Relaxed crystal structures

ZnSnSbAs (Cc), relaxed in r2SCAN:
{"group": "Cc", "cell": {"a": 8.616, "b": 8.616, "c": 7.452, "beta": 125.18}, "sites": [["Zn", "4a", 0, 0.1392, 0], ["Sn", "4a", 0.0248, 0.3851, 0.5], ["Sb", "4a", 0.1252, 0.1118, 0.7507], ["As", "4a", 0.1494, 0.3634, 0.2494]]}
